Relaxed surfaces of NaN3Ga3H (P3m1)

Miller indices refer to the conventional cell with roughly a = 3.2 Å, c = 10.4 Å. A slab's termination, or an adsorbate's site, needn't be the most stable one. Unless it was free, the lattice is the bulk crystal's, which may come from another functional.

A (0001) slab (6 Ga, 2 H, 6 N and 2 Na atoms), relaxed in r2SCAN with the first 8 atoms held:
16
Lattice="3.1905 0 0 0 5.5262 0 0 0 25.3772" pbc="T T F"
N 1.595 0.921 11.703
N 0 3.684 11.703
Ga 0 1.842 12.285
Ga 1.595 4.605 12.285
N 0 1.842 14.279
N 1.595 4.605 14.279
Ga 1.595 0.921 14.872
Ga 0 3.684 14.872
Na 0 0.049 7.571
N 0 1.818 9.113
N 1.595 4.632 9.054
Ga 0 3.655 9.63
Ga 1.595 0.952 9.726
H 1.595 0.882 16.527
H 0 3.714 16.554
Na 1.595 2.737 17.488

A (11-20) slab (21 Ga, 7 H, 21 N and 7 Na atoms), relaxed in r2SCAN:
56
Lattice="5.5262 0 0 0 10.5572 0 0 0 24.3916" pbc="T T F"
H 4.196 8.58 6.646
Na 0.143 0.2 6.898
N 1.835 1.542 7.435
N 3.668 4.264 7.402
N 1.847 6.832 7.433
Ga 3.6 7.388 7.482
Ga 3.42 2.418 7.671
Ga 1.981 4.981 7.656
Na 2.761 10.499 8.912
N 4.588 1.59 8.967
Ga 0.9 2.229 8.957
N 0.883 4.243 9.01
Ga 4.593 4.837 8.978
N 4.605 6.845 8.999
Ga 0.912 7.468 8.972
H 0.9 9.101 8.963
Na 5.522 10.512 10.538
N 1.816 1.602 10.604
Ga 3.652 2.253 10.616
N 3.664 4.256 10.6
Ga 1.817 4.84 10.621
N 1.81 6.838 10.602
Ga 3.651 7.421 10.607
H 3.656 9.071 10.571
N 4.587 1.586 12.196
Ga 0.903 2.249 12.196
N 0.888 4.25 12.196
Ga 4.578 4.836 12.196
N 4.581 6.835 12.196
Ga 0.897 7.437 12.196
H 0.882 9.083 12.196
Na 2.739 10.503 12.196
N 1.816 1.602 13.788
Ga 3.652 2.253 13.775
N 3.664 4.256 13.792
Ga 1.817 4.84 13.77
N 1.81 6.838 13.79
Ga 3.651 7.421 13.785
H 3.656 9.071 13.821
Na 5.522 10.512 13.853
N 4.588 1.59 15.424
Ga 0.9 2.229 15.434
N 0.883 4.243 15.381
Ga 4.593 4.837 15.414
N 4.605 6.845 15.392
Ga 0.912 7.468 15.42
H 0.9 9.101 15.429
Na 2.761 10.499 15.48
Ga 3.42 2.418 16.721
Ga 1.981 4.981 16.736
Ga 3.6 7.388 16.909
N 1.835 1.542 16.957
N 3.668 4.264 16.989
N 1.847 6.832 16.958
Na 0.143 0.2 17.494
H 4.196 8.58 17.746

A (0001) slab (3 Ga, 1 H, 3 N and 1 Na atoms), relaxed in r2SCAN with the first 2 atoms held:
8
Lattice="3.1905 0 0 -1.5953 2.7631 0 0 0 23.9319" pbc="T T F"
N 1.595 0.921 11.703
Ga 0 1.842 12.285
Na 0 0 7.519
N 0 1.842 9.016
Ga 1.595 0.921 9.762
N 0 1.842 14.205
Ga 1.595 0.921 14.966
H 1.595 0.921 16.505

A (10-10) slab (12 Ga, 4 H, 12 N and 4 Na atoms), relaxed in r2SCAN with the first 11 atoms held:
32
Lattice="3.1905 0 0 0 10.5572 0 0 0 24.9513" pbc="T T F"
N 0 1.598 11.094
Ga 0 4.835 11.094
N 0 6.83 11.094
Ga 1.595 2.261 12.015
N 1.595 4.254 12.015
Ga 1.595 7.423 12.015
H 1.595 9.072 12.015
Na 0 10.518 12.936
N 1.595 1.598 13.857
Ga 1.595 4.835 13.857
N 1.595 6.83 13.857
Na 0 0.441 7.117
N 1.595 1.539 8.328
N 1.595 6.807 8.366
Ga 1.595 4.999 8.615
Ga 0 7.463 9.142
Ga 0 2.179 9.16
N 0 4.192 9.235
H 0 9.088 9.201
Na 1.595 10.474 10.079
Ga 0 2.26 14.688
N 0 4.215 14.725
Ga 0 7.421 14.809
H 0 9.082 14.91
Na 1.595 10.508 15.918
Ga 0 4.816 16.515
N 0 1.715 16.704
N 0 6.794 16.669
Ga 1.595 2.555 17.297
N 1.595 4.432 17.502
Ga 1.595 6.659 17.756
H 1.595 7.139 19.218

A (01-12) slab (15 Ga, 5 H, 15 N and 5 Na atoms), relaxed in r2SCAN with the first 15 atoms held:
40
Lattice="3.1905 0 0 0 11.9161 0 0 0 26.8466" pbc="T T F"
N 1.595 5.904 12.093
H 0 11.455 12.306
Na 1.595 1.246 12.452
N 0 3.124 12.508
N 1.595 9.041 12.53
Ga 1.595 4.139 13.017
Ga 0 9.993 13.071
Ga 1.595 7.274 13.455
N 0 7.186 14.541
H 1.595 0.82 14.754
Na 0 2.528 14.9
N 1.595 4.406 14.956
N 0 10.322 14.978
Ga 0 5.421 15.465
Ga 1.595 11.275 15.519
Na 1.595 10.667 6.999
H 0 9.006 7.375
N 0 0.45 7.68
N 1.595 6.574 7.685
Ga 0 7.519 8.033
Ga 1.595 1.213 8.251
Ga 1.595 5.1 8.731
N 0 4.607 9.645
H 1.595 10.183 9.869
N 1.595 1.866 10.063
N 0 7.79 10.075
Na 0 11.68 10.072
Ga 0 2.847 10.556
Ga 1.595 8.728 10.592
Ga 0 6.081 11.017
Ga 0 8.615 15.91
N 1.595 8.445 17.047
N 1.595 11.855 17.273
N 0 5.63 17.495
Ga 1.595 6.644 17.604
Na 1.595 3.59 17.999
Ga 0 0.255 18.256
Ga 1.595 9.953 18.476
H 0 1.841 18.783
N 0 10.454 19.227
